Relaxed point defects in SnS4K4 (P-421c)

Each is one defect in a periodic cell, named by the atoms that it adds and removes. Nearby atoms may have rearranged, and its site needn't be the most stable one. Unless it was free, the lattice is the bulk crystal's, which may come from another functional.

One S vacancy (K24S23Sn6, charge -2), relaxed in r2SCAN+rVV10:
53
Lattice="0 8.4474 -7.6397 8.4474 0 -7.6397 -8.4474 -8.4474 -7.6397" pbc="T T T"
K -2.601 -0.818 -19.343
K 0.754 -2.837 -18.757
S 2.219 3.337 -18.07
S 1.865 -0.534 -16.787
S -1.895 0.796 -16.66
S -6.28 -0.835 -16.31
K 3.653 1.851 -15.783
Sn 0.054 0.237 -15.385
K -1.377 -5.272 -15.31
K -3.406 -1.689 -15.271
K 1.645 -3.154 -15.151
K 1.641 4.989 -15.177
Sn -8.233 0.082 -14.995
S 0.825 2.148 -14.152
S 7.804 6.379 -13.859
S -0.546 -1.481 -13.827
S 3.574 -2.445 -12.951
S -3.277 -6.115 -12.898
S -3.523 2.239 -12.908
S 4.728 2.401 -12.873
S 3.259 6.13 -12.75
S -4.831 -2.469 -12.495
K -6.052 0.416 -12.128
K 2.339 0.669 -11.878
K 5.772 -0.725 -11.717
K -2.514 -0.706 -11.608
Sn -4.285 4.104 -11.59
Sn 3.941 4.227 -11.46
K -0.751 2.622 -11.368
K -0.656 -5.985 -11.313
K 7.426 2.424 -11.285
K 0.855 -2.466 -11.237
Sn -4.012 -4.414 -11.083
K 0.541 6.202 -10.857
S -1.826 -3.367 -10.181
S 2.066 3.406 -10.186
S -2.575 4.844 -10.084
S 5.753 4.83 -10.012
S -7.27 -5.319 -9.418
S 6.814 0.325 -9.068
S 1.982 -0.687 -8.964
S -1.735 0.841 -8.969
K -4.884 -6.575 -8.128
K -3.402 -1.661 -8.081
K 3.706 1.766 -7.982
K 5.02 -1.696 -7.702
Sn 0.105 0.041 -7.619
K -1.738 -4.805 -7.462
K -1.571 3.559 -7.309
K 1.912 4.866 -7.21
S -0.731 -1.786 -6.279
S 0.861 1.869 -6.267
K 2.51 0.992 -3.751

One S vacancy (K24S23Sn6, charge +1, atomic moments summing to 0.5 μB), relaxed in r2SCAN+rVV10:
53
Lattice="0 8.4474 -7.6397 8.4474 0 -7.6397 -8.4474 -8.4474 -7.6397" pbc="T T T"
K -2.565 -0.721 -19.331
K 0.644 -2.593 -18.824
S 2.25 3.434 -17.881
S 1.877 -0.71 -16.658
S -1.857 0.711 -16.59
K 3.541 1.732 -15.578
K -3.545 -1.725 -15.522
Sn 0.021 -0.026 -15.279
Sn -8.419 -0.052 -15.206
K -1.696 -4.849 -15.054
K 1.823 -3.404 -15.12
K 1.691 4.891 -15.034
S -0.71 -1.942 -13.998
S 0.747 1.834 -13.944
S 7.684 6.507 -13.937
S -3.597 2.364 -12.857
S -3.398 -6.084 -12.753
S -4.98 -2.365 -12.761
S 3.443 -2.308 -12.766
S 4.957 2.332 -12.789
S 3.457 6.078 -12.775
K -5.942 0.616 -11.773
K -2.511 -0.686 -11.75
K 2.53 0.69 -11.681
Sn 4.158 -4.214 -11.488
Sn 4.209 4.202 -11.463
Sn -4.227 -4.226 -11.435
K 0.649 -2.465 -11.173
K -0.708 2.567 -11.231
K 0.675 5.928 -11.162
K -0.717 -5.862 -11.06
S -6.126 -5.02 -10.161
S -2.405 -3.461 -10.061
S 2.341 3.478 -10.125
S -2.432 4.946 -10.136
S 6.087 4.948 -10.143
S -1.816 0.742 -8.996
S 1.917 -0.765 -8.929
S 6.641 0.783 -8.891
S 1.933 7.725 -8.89
K -4.684 -6.745 -8.087
K 4.895 -1.675 -7.876
K 3.564 1.689 -7.887
K -3.5 -1.589 -7.839
Sn 0.036 0.004 -7.637
K -1.686 3.508 -7.397
K 1.699 4.858 -7.36
K -1.652 -4.858 -7.309
S -0.725 -1.847 -6.287
S 0.776 1.883 -6.326
K 2.551 0.648 -4.12
K -2.554 -0.671 -4.049
K -0.693 2.519 -3.612

One K vacancy (K23S24Sn6, charge -1), relaxed in r2SCAN+rVV10:
53
Lattice="0 8.4474 -7.6397 8.4474 0 -7.6397 -8.4474 -8.4474 -7.6397" pbc="T T T"
K -2.42 -0.641 -19.411
K 0.689 -2.527 -18.776
S 2.439 3.506 -17.734
S 1.78 -0.604 -16.651
S -1.974 0.816 -16.583
K -3.568 -1.616 -15.502
K 3.544 1.684 -15.489
Sn -0.063 0.076 -15.287
K -1.239 -4.77 -15.037
K 1.664 4.916 -15.033
S 0.729 1.955 -13.97
S 7.637 6.365 -14.023
S -0.776 -1.757 -13.939
S 0.648 -6.886 -13.728
S -3.37 -6.005 -12.919
S -4.991 -2.304 -12.768
S -3.42 2.378 -12.762
S 4.992 2.357 -12.75
S 3.501 6.11 -12.79
S 3.511 -2.326 -12.75
K 2.518 0.654 -11.779
K -2.537 -0.676 -11.686
K -5.775 0.697 -11.642
Sn -4.199 -4.218 -11.53
Sn 4.231 4.239 -11.451
K 0.734 -2.626 -11.364
K -0.668 2.48 -11.165
K 0.687 5.925 -11.223
K -0.637 -5.908 -11.099
S -6.086 -4.994 -10.26
S -2.348 -3.463 -10.178
S 2.338 3.468 -10.17
S -2.27 4.98 -10.14
S 6.076 4.991 -10.107
S 1.788 -0.76 -9.038
S -1.974 0.696 -8.915
S 6.605 0.724 -8.941
S 1.873 7.7 -8.95
K -3.894 -1.874 -7.988
K 4.854 -1.723 -7.962
K 3.611 1.677 -7.965
K -5.151 -6.505 -7.761
Sn -0.062 -0.059 -7.658
Sn -0.034 8.295 -7.602
K -1.734 -4.859 -7.399
K -1.675 3.477 -7.405
K 1.746 4.845 -7.365
S -0.801 -1.931 -6.347
S 0.762 1.777 -6.322
K -2.501 -0.658 -4.107
K 2.673 0.685 -4.081
Sn -4.167 -4.185 -3.816
K -0.642 2.546 -3.557

One interstitial S atom (K24S25Sn6, charge -2), relaxed in r2SCAN+rVV10:
55
Lattice="0 8.4474 -7.6397 8.4474 0 -7.6397 -8.4474 -8.4474 -7.6397" pbc="T T T"
K -2.389 -0.532 -19.498
K 0.734 -2.438 -19.098
S -2.132 -3.268 -17.821
S 2.636 3.558 -17.765
S 1.696 -0.652 -16.715
S -1.981 0.856 -16.621
K 1.141 -3.524 -15.601
K -3.628 -1.586 -15.609
K 3.507 1.66 -15.532
Sn -0.117 0.097 -15.304
K 1.668 4.944 -15.202
K -1.898 -4.854 -14.974
K -1.963 3.511 -14.737
S 7.534 6.438 -14.121
S -0.866 -1.79 -13.998
S 0.762 1.922 -13.995
S 0.529 -6.717 -13.864
S -4.918 -2.451 -12.87
S 3.601 6.146 -12.901
S 5.127 2.51 -12.846
S -3.471 -6.151 -12.734
S -3.147 1.911 -12.399
K 1.19 -2.66 -11.764
K -5.832 0.826 -11.715
K 2.742 0.952 -11.687
S 3.992 -1.688 -11.634
K -2.487 -0.905 -11.48
Sn 4.46 4.372 -11.507
Sn -4.269 -4.289 -11.435
K 0.881 5.644 -11.352
K 7.772 2.609 -11.188
K -0.584 -5.745 -11.023
K -0.448 2.082 -11.002
S -1.881 4.746 -10.415
S -6.254 -5.082 -10.344
S 2.76 3.594 -9.978
S -2.553 -3.564 -9.946
S 1.534 -0.656 -9.226
S 1.684 7.709 -9.043
S 6.425 0.848 -8.904
S -2.127 0.675 -8.76
K 4.754 -1.912 -8.61
K -5.017 -6.713 -7.768
K 3.456 1.423 -7.808
Sn 8.273 -0.051 -7.656
Sn -0.161 -0.078 -7.648
K -1.69 3.537 -7.568
K -3.736 -1.681 -7.424
K 1.614 4.879 -7.424
S -5.03 -4.111 -6.277
S -0.683 -2.02 -6.346
S 0.67 1.767 -6.297
K 2.545 0.579 -4.11
Sn -3.991 -4.224 -4.047
K -1.817 -0.5 -4.022

One interstitial S atom (K24S25Sn6, charge -1, atomic moments summing to 0.6 μB), relaxed in r2SCAN+rVV10:
55
Lattice="0 8.4474 -7.6397 8.4474 0 -7.6397 -8.4474 -8.4474 -7.6397" pbc="T T T"
K -2.449 -0.574 -19.473
K 0.708 -2.466 -19.054
S -2.183 -3.296 -17.803
S 2.656 3.521 -17.724
S 1.735 -0.686 -16.689
S -1.948 0.839 -16.602
K -3.608 -1.579 -15.576
K 1.158 -3.534 -15.519
K 3.538 1.608 -15.478
Sn -0.082 0.078 -15.289
K 1.678 4.886 -15.118
K -1.9 -4.86 -15
K -1.882 3.519 -14.784
S 7.554 6.493 -14.108
S -0.833 -1.795 -13.967
S 0.775 1.918 -13.985
S 0.58 -6.638 -13.929
S 3.58 6.124 -12.899
S -4.928 -2.423 -12.839
S 5.108 2.474 -12.81
S -3.467 -6.141 -12.744
S -3.167 1.881 -12.482
S 3.834 -1.825 -12.046
K -5.869 0.75 -11.724
K 2.693 0.918 -11.685
Sn -3.953 4.05 -11.585
K 0.982 -2.685 -11.529
K -2.48 -0.905 -11.509
Sn 4.409 4.347 -11.489
Sn -4.249 -4.274 -11.445
K 0.845 5.749 -11.331
K 7.795 2.611 -11.162
K -0.627 -5.836 -11.095
K -0.441 2.179 -11.039
S -1.965 4.813 -10.386
S -6.207 -5.045 -10.291
S -2.466 -3.581 -10
S 2.653 3.581 -10.019
S 1.64 -0.692 -9.163
S 1.737 7.744 -9.015
S 6.425 0.813 -8.946
S -2.04 0.71 -8.82
K 4.725 -1.88 -8.52
K -4.983 -6.637 -7.785
K 3.458 1.505 -7.798
K -3.667 -1.706 -7.709
Sn 8.299 -0.016 -7.674
Sn -0.112 -0.07 -7.648
K -1.683 3.553 -7.504
K 1.633 4.922 -7.42
S -0.707 -2.011 -6.378
S 0.676 1.763 -6.277
S -4.937 -3.946 -6.157
K -1.991 -0.455 -4.142
K 2.563 0.605 -4.086

One interstitial K atom (K25S24Sn6, charge +1), loosely relaxed in r2SCAN+rVV10:
55
Lattice="0 8.4474 -7.6397 8.4474 0 -7.6397 -8.4474 -8.4474 -7.6397" pbc="T T T"
K -2.516 -0.587 -19.463
K 0.691 -2.357 -18.95
S 2.38 3.544 -17.727
S 1.972 -0.795 -16.609
S -1.814 0.633 -16.625
K -3.926 -2.159 -16.067
K 3.505 1.69 -15.507
Sn 0.006 -8.353 -15.304
Sn 0.095 -0.105 -15.311
K -1.644 -4.856 -15.139
K 1.776 -3.562 -15.033
K -1.504 3.573 -14.98
K 1.73 4.965 -14.995
S 0.799 -6.513 -13.966
S -0.742 -1.946 -13.967
S 7.69 6.657 -14.03
K -3.055 0.016 -13.947
S 0.702 1.744 -13.89
S -3.487 -6.046 -12.862
S 4.944 2.375 -12.851
S -3.581 2.668 -12.896
S -4.828 -2.258 -12.81
S 3.503 6.158 -12.801
S 3.394 -2.144 -12.685
K -5.861 0.818 -11.663
K 2.567 0.824 -11.608
Sn -4.342 -4.255 -11.521
Sn 4.346 4.286 -11.541
Sn 4.189 -4.016 -11.412
K -0.723 -5.895 -11.229
K 0.723 -2.584 -11.231
K -2.326 -1.122 -11.194
K -0.742 2.578 -11.161
K 0.708 5.943 -11.162
S -6.336 -4.923 -10.387
S 6.325 5.016 -10.388
S -2.325 5.073 -10.15
S 2.569 3.684 -10.018
S -2.623 -3.77 -9.901
S 1.778 -0.726 -9.014
S 6.582 0.828 -8.986
S 1.896 7.824 -8.98
S -1.96 0.807 -8.896
K -4.935 -6.471 -8.211
K 4.901 -1.602 -7.932
K 3.55 1.657 -7.92
K -3.534 -1.683 -7.709
Sn -0.033 0.054 -7.642
K -1.722 3.638 -7.389
K 1.626 4.931 -7.275
S 0.756 1.952 -6.415
S -0.708 -1.813 -6.277
K 2.49 0.666 -4.201
K -2.513 -0.571 -4.077
K -0.689 2.49 -3.692

One interstitial Sn atom (K24S24Sn7, charge +4), loosely relaxed in r2SCAN+rVV10:
55
Lattice="0 8.4474 -7.6397 8.4474 0 -7.6397 -8.4474 -8.4474 -7.6397" pbc="T T T"
K -2.617 -0.719 -19.392
K 0.712 -2.759 -19.08
S 2.206 3.276 -17.933
S 2.16 -0.801 -16.853
S -1.803 0.798 -16.432
K -3.887 -1.964 -15.921
K 3.854 1.942 -15.713
Sn 0.4 -0.038 -15.617
Sn -0.038 -8.252 -15.382
K 1.612 -3.619 -15.274
K -1.926 -4.918 -15.102
K 1.645 5.011 -15.084
S 0.714 -6.31 -14.146
S 0.478 1.855 -13.977
S -0.853 -1.435 -13.916
Sn -1.807 0.833 -13.946
S 7.81 6.851 -13.9
S -4.751 -2.545 -12.949
S 3.338 -2.444 -12.89
S 3.524 5.991 -12.869
S -3.477 1.872 -12.75
S 4.93 2.254 -12.826
S -3.417 -6.275 -12.72
K -6.25 0.222 -12.35
K 5.862 -0.635 -11.665
K 2.56 0.758 -11.605
Sn -4.234 -4.401 -11.488
Sn 4.345 4.189 -11.513
K -0.716 -5.901 -11.357
Sn 3.955 -3.963 -11.227
K 0.825 5.961 -11.206
K 0.415 -2.527 -11.062
K -2.993 -0.915 -11.091
K -0.385 2.644 -10.762
S -6.193 -5.05 -10.296
S 6.288 4.973 -10.297
S 2.539 3.581 -10.051
S -2.494 4.904 -10.124
S -2.505 -3.683 -9.921
S 1.843 -0.73 -8.995
S 6.488 0.803 -9.016
S 1.838 7.817 -9.003
S -1.838 0.845 -8.904
K -4.995 -6.649 -8.1
K 4.964 -1.555 -7.811
K 3.559 1.681 -7.85
K -3.438 -1.446 -7.685
Sn 0.065 0.145 -7.606
K 1.602 4.988 -7.419
K -1.692 3.783 -7.114
K -1.979 -4.273 -6.974
S 0.806 2.064 -6.408
S -0.647 -1.668 -6.185
K 2.449 0.598 -4.241
K -0.647 2.396 -3.621

One interstitial Sn atom (K24S24Sn7, charge +2), relaxed in r2SCAN+rVV10:
55
Lattice="0 8.4474 -7.6397 8.4474 0 -7.6397 -8.4474 -8.4474 -7.6397" pbc="T T T"
K -2.488 -0.715 -19.411
K 2.34 0.515 -19.085
K 0.632 -2.344 -18.8
Sn 4.146 3.976 -18.84
S -2.357 -3.377 -17.661
S 2.241 3.39 -17.588
S -1.37 0.654 -16.776
S 2.155 -0.805 -16.327
K 1.115 -3.498 -15.496
K -3.418 -1.4 -15.405
K 3.63 1.738 -15.369
Sn 0.248 0.03 -15.133
K -1.654 3.44 -14.966
K -1.859 -4.81 -14.893
K 1.675 4.995 -14.941
S 7.871 6.793 -13.976
S 0.959 -6.401 -13.876
S 0.809 1.979 -13.857
S -0.708 -1.727 -13.792
S 3.295 -3.342 -13.202
S -4.971 -2.255 -12.806
S 3.558 6.095 -12.791
S -3.578 -6.159 -12.716
S 4.997 2.373 -12.661
S -3.54 1.997 -12.441
K 5.935 -0.52 -11.657
K 2.511 0.822 -11.623
Sn -4.371 -4.17 -11.538
K -2.539 -0.848 -11.472
Sn 4.257 4.274 -11.377
K -0.683 -5.767 -11.296
K 7.76 2.696 -11.313
K 0.687 -2.576 -11.148
K -0.603 2.569 -11.074
K 0.739 5.958 -11.145
S -6.313 -4.946 -10.364
S -2.485 5.079 -10.18
S 2.348 3.553 -10.111
S -2.54 -3.655 -10.04
K -4.153 -6.913 -9.656
S 1.859 -0.7 -8.961
S 2.081 7.857 -9.007
S -1.949 0.816 -8.923
S 6.788 0.938 -8.936
K 3.54 1.767 -7.93
K -3.452 -1.737 -7.783
K 5.002 -1.471 -7.831
Sn -8.222 -8.317 -7.712
Sn -0.023 0.132 -7.666
K 1.755 5.014 -7.417
K -1.79 3.698 -7.329
Sn -5.064 -5.672 -6.736
S 0.717 2.098 -6.504
S -0.676 -1.683 -6.203
K 2.223 0.52 -4.44

One interstitial Sn atom (K24S24Sn7, charge +3, atomic moments summing to 0.7 μB), loosely relaxed in r2SCAN+rVV10:
55
Lattice="0 8.4474 -7.6397 8.4474 0 -7.6397 -8.4474 -8.4474 -7.6397" pbc="T T T"
K -2.613 -0.67 -19.406
K 0.706 -2.628 -19.033
S 2.181 3.336 -17.896
S 2.194 -0.759 -16.821
S -1.807 0.749 -16.379
K -3.848 -1.936 -15.881
K 3.788 1.925 -15.682
Sn 0.366 -0.137 -15.564
Sn -0.032 -8.3 -15.366
K -1.819 -4.891 -15.151
K 1.771 -3.637 -15.203
K 1.723 5.012 -15.105
S 0.719 -6.363 -14.132
S -0.715 -1.797 -14.129
S 7.746 6.783 -13.941
Sn -1.937 0.568 -13.794
S 0.428 1.641 -13.848
S -4.826 -2.407 -12.935
S -3.44 -6.172 -12.793
S 3.356 -2.403 -12.796
S -3.528 2.32 -12.837
S 4.912 2.284 -12.819
S 3.484 6.054 -12.837
K -6.108 0.546 -12.137
K 5.859 -0.695 -11.649
K 2.569 0.73 -11.61
Sn -4.261 -4.309 -11.54
Sn 4.284 4.213 -11.52
K -0.746 -5.885 -11.33
Sn 4.058 -4.146 -11.346
K 0.506 -2.498 -11.17
K 0.745 5.954 -11.183
K -3.162 -0.815 -10.96
K -0.531 2.64 -10.865
S -6.198 -5.001 -10.325
S 6.226 4.99 -10.31
S 2.449 3.562 -10.104
S -2.504 -3.608 -10.013
S -2.519 4.909 -10.043
S 1.841 -0.718 -8.985
S 6.513 0.798 -9.023
S 1.842 7.795 -9.009
S -1.855 0.859 -8.835
K -4.979 -6.655 -8.122
K 3.563 1.717 -7.906
K 4.919 -1.548 -7.833
K -3.417 -1.537 -7.614
Sn 0.068 0.12 -7.587
K 1.6 4.973 -7.415
K -1.662 -4.504 -7.252
K -1.686 3.734 -7.157
S 0.82 2.03 -6.373
S -0.639 -1.736 -6.213
K 2.479 0.626 -4.21
K -0.672 2.446 -3.631

One interstitial Sn atom (K24S24Sn7, charge +1, atomic moments summing to 0.5 μB), loosely relaxed in r2SCAN+rVV10:
55
Lattice="0 8.4474 -7.6397 8.4474 0 -7.6397 -8.4474 -8.4474 -7.6397" pbc="T T T"
K -2.516 -0.787 -19.552
K 2.381 0.686 -18.82
K 0.599 -2.312 -18.665
S 2.223 3.619 -17.595
S -1.292 0.462 -16.941
S 2.262 -0.905 -16.258
K -3.396 -1.562 -15.477
K 3.573 1.818 -15.425
Sn 0.266 -0.142 -15.193
K 1.957 -3.745 -15.051
K -1.943 3.111 -15.052
K -1.556 -4.813 -15.016
K 1.427 5.036 -14.92
Sn -5.057 1.374 -14.42
S 7.797 6.581 -14.049
S -0.664 -1.944 -13.905
S 0.657 1.858 -13.917
S 0.936 -6.666 -13.826
S -3.517 -6.002 -12.796
S -5.003 -2.138 -12.755
S 3.461 6.05 -12.836
S 3.401 -2.302 -12.69
S 4.959 2.325 -12.715
S -3.668 2.347 -12.432
K 2.479 0.711 -11.707
K -2.529 -0.692 -11.636
K 5.794 -0.568 -11.562
Sn -4.392 -4.086 -11.526
Sn 4.175 4.214 -11.451
K -0.662 -5.666 -11.284
Sn 4.088 -4.06 -11.248
K 0.616 -2.377 -11.071
K -0.691 2.627 -11.145
K 0.641 5.936 -11.073
S -6.315 -4.94 -10.359
S 2.272 3.501 -10.182
S 6.01 4.994 -10.106
S -2.387 5.063 -10.077
S -2.567 -3.564 -9.999
K -4.121 -6.966 -9.88
S 1.978 7.888 -9.06
S -1.88 0.829 -8.967
S 1.911 -0.618 -8.884
S 6.687 0.898 -8.903
K 3.647 1.872 -7.996
K 4.867 -1.551 -7.884
Sn 0.056 0.312 -7.655
Sn 0.079 8.435 -7.709
K -3.275 -1.631 -7.623
K 1.852 5.06 -7.454
K -1.807 3.689 -7.333
S 0.805 2.294 -6.545
S -0.547 -1.341 -6.007
K 2.138 0.464 -4.572
K -0.696 2.62 -3.699

S in place of one K atom (K23S25Sn6, charge +1), loosely relaxed in r2SCAN+rVV10:
54
Lattice="0 8.4474 -7.6397 8.4474 0 -7.6397 -8.4474 -8.4474 -7.6397" pbc="T T T"
K -2.551 -0.605 -19.601
K 0.379 -2.19 -18.977
S 2.403 3.426 -17.744
S -1.655 0.574 -16.779
S 1.988 -1.153 -16.428
K -3.636 -1.615 -15.596
K 3.673 1.642 -15.524
Sn 8.337 8.282 -15.269
Sn -0.104 -0.21 -15.161
K -1.327 -4.886 -15.086
K -1.643 3.401 -15.06
K 1.671 4.872 -15.037
S 7.567 6.31 -14.155
S 0.839 1.656 -14.031
S -0.903 -1.998 -13.883
S 0.498 -7.004 -13.61
S 3.451 -2.374 -12.766
S -3.45 2.306 -12.801
S 4.976 2.351 -12.797
S 3.453 6.073 -12.821
S -3.657 -5.955 -12.651
S -5.075 -2.186 -12.731
K -2.516 -0.598 -11.67
K 2.62 0.645 -11.667
K -5.817 0.685 -11.562
Sn -4.169 -3.972 -11.464
Sn -4.205 4.203 -11.49
Sn 4.228 4.23 -11.48
K 0.752 -2.565 -11.258
K 7.683 2.555 -11.252
K -0.73 -5.756 -11.163
K -0.608 2.49 -11.216
K 0.681 5.878 -11.113
S 2.37 3.456 -10.154
S -2.308 4.914 -10.199
S 6.08 5.022 -10.159
S -6.267 -4.415 -9.981
S -2.375 -3.359 -10.048
S 1.881 -0.754 -8.96
S -1.831 0.714 -8.937
S 6.544 0.746 -8.946
S 1.855 7.82 -8.948
S -6.146 -3.169 -8.319
K 4.802 -1.786 -8.031
K 3.619 1.713 -7.907
K -3.369 -1.703 -7.664
K -5.354 -6.465 -7.629
Sn 0.053 0.009 -7.605
K -1.685 3.47 -7.455
K 1.751 4.869 -7.396
S 0.799 1.915 -6.318
S -0.63 -1.847 -6.226
K 2.46 0.471 -4.186
K -2.526 -0.713 -4.047

S in place of one K atom (K23S25Sn6, charge +3), loosely relaxed in r2SCAN+rVV10:
54
Lattice="0 8.4474 -7.6397 8.4474 0 -7.6397 -8.4474 -8.4474 -7.6397" pbc="T T T"
K -2.656 -0.74 -19.403
K 0.501 -2.567 -18.75
S 2.241 3.252 -17.931
S -1.694 0.593 -16.685
S 1.979 -1.161 -16.133
K -4.951 1.527 -15.552
K -3.609 -1.749 -15.537
K 3.613 1.746 -15.509
S 2.01 -3.083 -15.277
K -1.533 -4.904 -15.061
K 1.585 4.959 -15.147
Sn -0.174 -0.07 -15.015
S 0.783 -6.609 -13.993
S 0.783 1.815 -13.97
S 7.708 6.575 -13.935
S -0.813 -1.992 -13.836
S 3.327 -2.884 -13.624
S -3.424 1.98 -12.894
S 3.425 6.009 -12.892
S 4.927 2.366 -12.797
S -4.993 -2.315 -12.547
S -3.769 -6.063 -12.321
K 5.859 -0.498 -11.832
K -6.048 0.476 -11.815
K -2.388 -0.61 -11.596
K 2.518 0.851 -11.588
Sn -4.343 3.737 -11.649
Sn 4.174 4.233 -11.462
K -0.699 -5.988 -11.334
Sn -3.885 -3.958 -11.306
K 0.896 -2.545 -11.303
K 7.638 2.504 -11.234
K -0.655 2.673 -11.217
K 0.627 5.877 -11.225
S -2.742 5.099 -10.61
S -1.933 -3.37 -10.141
S 2.331 3.534 -10.082
S 6.056 4.966 -10.142
S -5.726 -4.258 -9.202
S 1.877 -0.682 -8.976
S 6.546 0.715 -8.96
S -1.839 0.96 -8.959
S 1.832 7.665 -9.015
K 4.873 -1.72 -7.977
K -3.227 -1.588 -8.047
K 3.609 1.76 -7.843
Sn 0.034 0.149 -7.651
Sn -0.011 8.428 -7.656
K -1.723 -4.948 -7.407
K -1.71 3.684 -7.35
K 1.735 4.934 -7.319
S -0.701 -1.715 -6.3
S 0.772 2.017 -6.323
K 2.313 0.352 -4.269

S in place of one K atom (K23S25Sn6, charge -1), loosely relaxed in r2SCAN+rVV10:
54
Lattice="0 8.4474 -7.6397 8.4474 0 -7.6397 -8.4474 -8.4474 -7.6397" pbc="T T T"
K -2.438 -0.684 -19.431
K 0.645 -2.587 -18.918
S 2.559 3.345 -17.716
S 1.728 -0.699 -16.703
S -1.884 0.807 -16.727
K 3.798 1.341 -15.587
Sn 0.084 0.489 -15.486
Sn -8.221 -0.045 -15.362
K -3.291 -1.633 -15.326
K -1.604 -5.184 -15.207
K 1.843 -3.45 -15.194
K 1.848 5.05 -15.135
S 0.853 2.328 -14.201
S 7.826 6.544 -14.073
S 0.853 -6.606 -14.018
S -0.86 -2.761 -13.572
S -0.319 -0.744 -13.341
S 3.658 -2.559 -12.899
S 5.038 2.321 -12.865
S 3.627 6.067 -12.854
S -3.477 -6.159 -12.834
S -3.348 2.154 -12.781
S -4.98 -2.426 -12.743
K 2.499 0.655 -11.988
K -5.858 0.606 -11.814
Sn -4.335 -4.361 -11.45
Sn -4.089 4.054 -11.501
Sn 4.293 4.186 -11.527
K -0.705 -5.695 -11.305
K -2.638 -1.031 -11.26
K -0.578 2.345 -11.347
K 1.022 -2.629 -11.143
K 0.81 5.883 -11.08
S -6.301 -5.133 -10.293
S 2.411 3.384 -10.266
S -2.179 4.9 -10.285
S 6.113 4.93 -10.129
S -2.685 -3.758 -9.835
S 6.828 0.589 -9.154
S 2.06 -0.643 -9.067
S -1.694 0.758 -8.948
S 2.178 7.702 -8.946
K 3.745 1.722 -8.051
K -4.691 -6.537 -8.034
K 5.052 -1.729 -8.023
Sn 0.23 0.166 -7.688
K -1.605 3.57 -7.478
K 1.881 4.917 -7.495
K -1.993 -4.043 -6.901
S 0.983 2.105 -6.489
S -0.26 -1.536 -6.09
K 2.465 0.531 -4.251
K -2.544 -0.713 -4.238
K -0.65 2.494 -3.774

S in place of one Sn atom (K24S25Sn5, charge +2), relaxed in r2SCAN+rVV10:
54
Lattice="0 8.4474 -7.6397 8.4474 0 -7.6397 -8.4474 -8.4474 -7.6397" pbc="T T T"
K -2.515 -0.627 -19.293
K 0.709 -2.545 -18.797
S 2.319 3.461 -17.817
S 1.851 -0.722 -16.612
S -1.905 0.733 -16.554
K -3.46 -1.752 -15.479
K 3.514 1.683 -15.515
Sn -0.003 0.005 -15.254
K 1.779 -3.465 -15.086
K -1.631 -4.802 -14.964
K 1.696 4.891 -15.023
S 0.69 -6.967 -14.121
S 7.759 6.933 -14.139
S -0.701 -1.905 -13.953
S 0.737 1.888 -13.957
S -3.426 -6.12 -12.799
S -5.019 -2.401 -12.81
S 3.448 -2.311 -12.767
S -3.536 2.39 -12.823
S 3.547 6.111 -12.756
S 5 2.32 -12.703
K -2.538 -0.703 -11.753
K -5.819 0.642 -11.65
K 2.488 0.706 -11.701
Sn -4.234 -4.259 -11.474
Sn 4.193 -4.194 -11.472
Sn 4.271 4.228 -11.432
K 0.647 5.834 -11.288
K -0.73 2.538 -11.238
K -0.675 -5.904 -11.096
K 0.662 -2.489 -11.15
S -6.119 -5.053 -10.178
S 6.182 4.968 -10.152
S -2.4 -3.486 -10.138
S 2.397 3.566 -10.081
S -2.374 5.006 -10.139
S -1.859 0.713 -9.013
S 1.924 -0.723 -8.93
S 6.941 0.679 -8.777
S 1.493 7.765 -8.806
K -4.785 -6.751 -7.967
K -3.536 -1.664 -7.891
K 4.793 -1.682 -7.947
K 3.494 1.733 -7.857
Sn 0.005 0.003 -7.669
S 0.002 8.438 -7.639
K -1.794 3.429 -7.466
K -1.678 -4.852 -7.36
K 1.61 4.815 -7.336
S 0.708 1.911 -6.355
S -0.725 -1.853 -6.328
K 2.519 0.664 -4.195
K -2.545 -0.695 -4.131
K -0.627 2.534 -3.605

S in place of one Sn atom (K24S25Sn5, charge +1, atomic moments summing to 0.6 μB), relaxed in r2SCAN+rVV10:
54
Lattice="0 8.4474 -7.6397 8.4474 0 -7.6397 -8.4474 -8.4474 -7.6397" pbc="T T T"
K -2.502 -0.648 -19.336
K 0.695 -2.55 -18.852
S 2.319 3.461 -17.806
S 1.849 -0.746 -16.621
S -1.902 0.736 -16.573
K -3.517 -1.739 -15.528
K 3.527 1.676 -15.534
Sn -0.009 -0.008 -15.273
K 1.731 -3.515 -15.054
K -1.638 -4.878 -14.998
K 1.7 4.9 -15.016
S 0.691 -6.836 -14.07
S 7.754 6.809 -14.076
S -0.733 -1.901 -13.962
S 0.742 1.868 -13.964
S -3.44 -6.115 -12.78
S -4.992 -2.389 -12.811
S 3.453 -2.319 -12.77
S -3.519 2.382 -12.812
S 3.519 6.106 -12.76
S 4.989 2.327 -12.74
K -2.545 -0.688 -11.743
K -5.879 0.647 -11.711
K 2.503 0.696 -11.702
Sn -4.222 -4.243 -11.468
Sn 4.193 -4.203 -11.467
Sn 4.255 4.222 -11.447
K -0.669 -5.92 -11.158
K 0.663 -2.498 -11.162
K -0.713 2.557 -11.237
K 0.657 5.89 -11.224
S -6.098 -5.012 -10.157
S 6.157 4.958 -10.155
S -2.368 -3.476 -10.143
S 2.378 3.524 -10.112
S -2.383 4.989 -10.13
S -1.846 0.737 -8.993
S 1.919 -0.732 -8.927
S 1.626 7.766 -8.865
S 6.806 0.694 -8.837
K -4.866 -6.787 -7.931
K -3.533 -1.667 -7.891
K 4.872 -1.652 -7.903
K 3.531 1.733 -7.865
Sn 0.016 0.012 -7.647
S -0.002 8.443 -7.642
K -1.679 -4.879 -7.38
K -1.736 3.496 -7.416
K 1.624 4.884 -7.379
S -0.732 -1.848 -6.312
S 0.742 1.906 -6.333
K -2.545 -0.68 -4.077
K 2.534 0.665 -4.121
K -0.631 2.51 -3.565
